Relaxed structures from a DFT study of Ir (Fm-3m); in tension along [211]

They can include metastable forms, forms that only their symmetry keeps from distorting, and reference structures, such as a clean host or a free molecule. Many lattices were held, and may come from another functional.

The crystal (Ir), relaxed in r2SCAN with its tensile strain held at 1% and its other strains free:
{"group": "C2/m", "cell": {"a": 4.708, "b": 2.711, "c": 2.72, "beta": 124.7}, "sites": [["Ir", "2a", 0, 0, 0]]}

The crystal (Ir), relaxed in r2SCAN with its tensile strain held at 2.5% and its other strains free:
{"group": "C2/m", "cell": {"a": 4.708, "b": 2.702, "c": 2.725, "beta": 123.85}, "sites": [["Ir", "2a", 0, 0, 0]]}

The crystal (Ir), relaxed in r2SCAN with its tensile strain held at 5% and its other strains free:
{"group": "C2/m", "cell": {"a": 4.707, "b": 2.689, "c": 2.732, "beta": 122.43}, "sites": [["Ir", "2a", 0, 0, 0]]}

The crystal (Ir), relaxed in r2SCAN with its tensile strain held at 7.5% and its other strains free:
{"group": "C2/m", "cell": {"a": 4.706, "b": 2.678, "c": 2.739, "beta": 120.99}, "sites": [["Ir", "2a", 0, 0, 0]]}

The crystal (Ir), relaxed in r2SCAN with its tensile strain held at 10% and its other strains free:
{"group": "C2/m", "cell": {"a": 4.709, "b": 2.668, "c": 2.744, "beta": 119.54}, "sites": [["Ir", "2a", 0, 0, 0]]}

The crystal (Ir), relaxed in r2SCAN with its tensile strain held at 15% and its other strains free:
{"group": "C2/m", "cell": {"a": 4.704, "b": 2.645, "c": 2.746, "beta": 116.42}, "sites": [["Ir", "2a", 0, 0, 0]]}

The crystal (Ir), relaxed in r2SCAN with its tensile strain held at 17.5% and its other strains free:
{"group": "C2/m", "cell": {"a": 4.704, "b": 2.632, "c": 2.739, "beta": 114.71}, "sites": [["Ir", "2a", 0, 0, 0]]}

The crystal (Ir), relaxed in r2SCAN with its tensile strain held at 12.5% and its other strains free:
{"group": "C2/m", "cell": {"a": 4.707, "b": 2.657, "c": 2.747, "beta": 118.02}, "sites": [["Ir", "2a", 0, 0, 0]]}

The crystal (Ir), relaxed in PBEsol with its tensile strain held at 1% and its other strains free:
{"group": "C2/m", "cell": {"a": 4.691, "b": 2.701, "c": 2.711, "beta": 124.7}, "sites": [["Ir", "2a", 0, 0, 0]]}

The crystal (Ir), relaxed in PBEsol with its tensile strain held at 2.5% and its other strains free:
{"group": "C2/m", "cell": {"a": 4.692, "b": 2.692, "c": 2.714, "beta": 123.84}, "sites": [["Ir", "2a", 0, 0, 0]]}

The crystal (Ir), relaxed in PBEsol with its tensile strain held at 5% and its other strains free:
{"group": "C2/m", "cell": {"a": 4.692, "b": 2.679, "c": 2.721, "beta": 122.42}, "sites": [["Ir", "2a", 0, 0, 0]]}

The crystal (Ir), relaxed in PBEsol with its tensile strain held at 7.5% and its other strains free:
{"group": "C2/m", "cell": {"a": 4.692, "b": 2.668, "c": 2.727, "beta": 120.97}, "sites": [["Ir", "2a", 0, 0, 0]]}

The crystal (Ir), relaxed in PBEsol with its tensile strain held at 10% and its other strains free:
{"group": "C2/m", "cell": {"a": 4.694, "b": 2.658, "c": 2.732, "beta": 119.51}, "sites": [["Ir", "2a", 0, 0, 0]]}

The crystal (Ir), relaxed in PBEsol with its tensile strain held at 15% and its other strains free:
{"group": "C2/m", "cell": {"a": 4.693, "b": 2.633, "c": 2.732, "beta": 116.37}, "sites": [["Ir", "2a", 0, 0, 0]]}

The crystal (Ir), relaxed in PBEsol with its tensile strain held at 17.5% and its other strains free:
{"group": "C2/m", "cell": {"a": 4.693, "b": 2.621, "c": 2.724, "beta": 114.66}, "sites": [["Ir", "2a", 0, 0, 0]]}

The crystal (Ir), relaxed in PBEsol with its tensile strain held at 12.5% and its other strains free:
{"group": "C2/m", "cell": {"a": 4.693, "b": 2.646, "c": 2.734, "beta": 117.98}, "sites": [["Ir", "2a", 0, 0, 0]]}

The crystal (Ir), relaxed in RPBE with its tensile strain held at 1% and its other strains free:
{"group": "C2/m", "cell": {"a": 4.759, "b": 2.74, "c": 2.75, "beta": 124.7}, "sites": [["Ir", "2a", 0, 0, 0]]}

The crystal (Ir), relaxed in RPBE with its tensile strain held at 2.5% and its other strains free:
{"group": "C2/m", "cell": {"a": 4.76, "b": 2.731, "c": 2.754, "beta": 123.85}, "sites": [["Ir", "2a", 0, 0, 0]]}

The crystal (Ir), relaxed in RPBE with its tensile strain held at 5% and its other strains free:
{"group": "C2/m", "cell": {"a": 4.76, "b": 2.719, "c": 2.762, "beta": 122.43}, "sites": [["Ir", "2a", 0, 0, 0]]}

The crystal (Ir), relaxed in RPBE with its tensile strain held at 7.5% and its other strains free:
{"group": "C2/m", "cell": {"a": 4.759, "b": 2.708, "c": 2.769, "beta": 121.0}, "sites": [["Ir", "2a", 0, 0, 0]]}

The crystal (Ir), relaxed in RPBE with its tensile strain held at 10% and its other strains free:
{"group": "C2/m", "cell": {"a": 4.761, "b": 2.698, "c": 2.775, "beta": 119.55}, "sites": [["Ir", "2a", 0, 0, 0]]}

The crystal (Ir), relaxed in RPBE with its tensile strain held at 15% and its other strains free:
{"group": "C2/m", "cell": {"a": 4.756, "b": 2.675, "c": 2.779, "beta": 116.47}, "sites": [["Ir", "2a", 0, 0, 0]]}

The crystal (Ir), relaxed in RPBE with its tensile strain held at 17.5% and its other strains free:
{"group": "C2/m", "cell": {"a": 4.757, "b": 2.662, "c": 2.771, "beta": 114.75}, "sites": [["Ir", "2a", 0, 0, 0]]}

The crystal (Ir), relaxed in RPBE with its tensile strain held at 12.5% and its other strains free:
{"group": "C2/m", "cell": {"a": 4.759, "b": 2.687, "c": 2.778, "beta": 118.03}, "sites": [["Ir", "2a", 0, 0, 0]]}
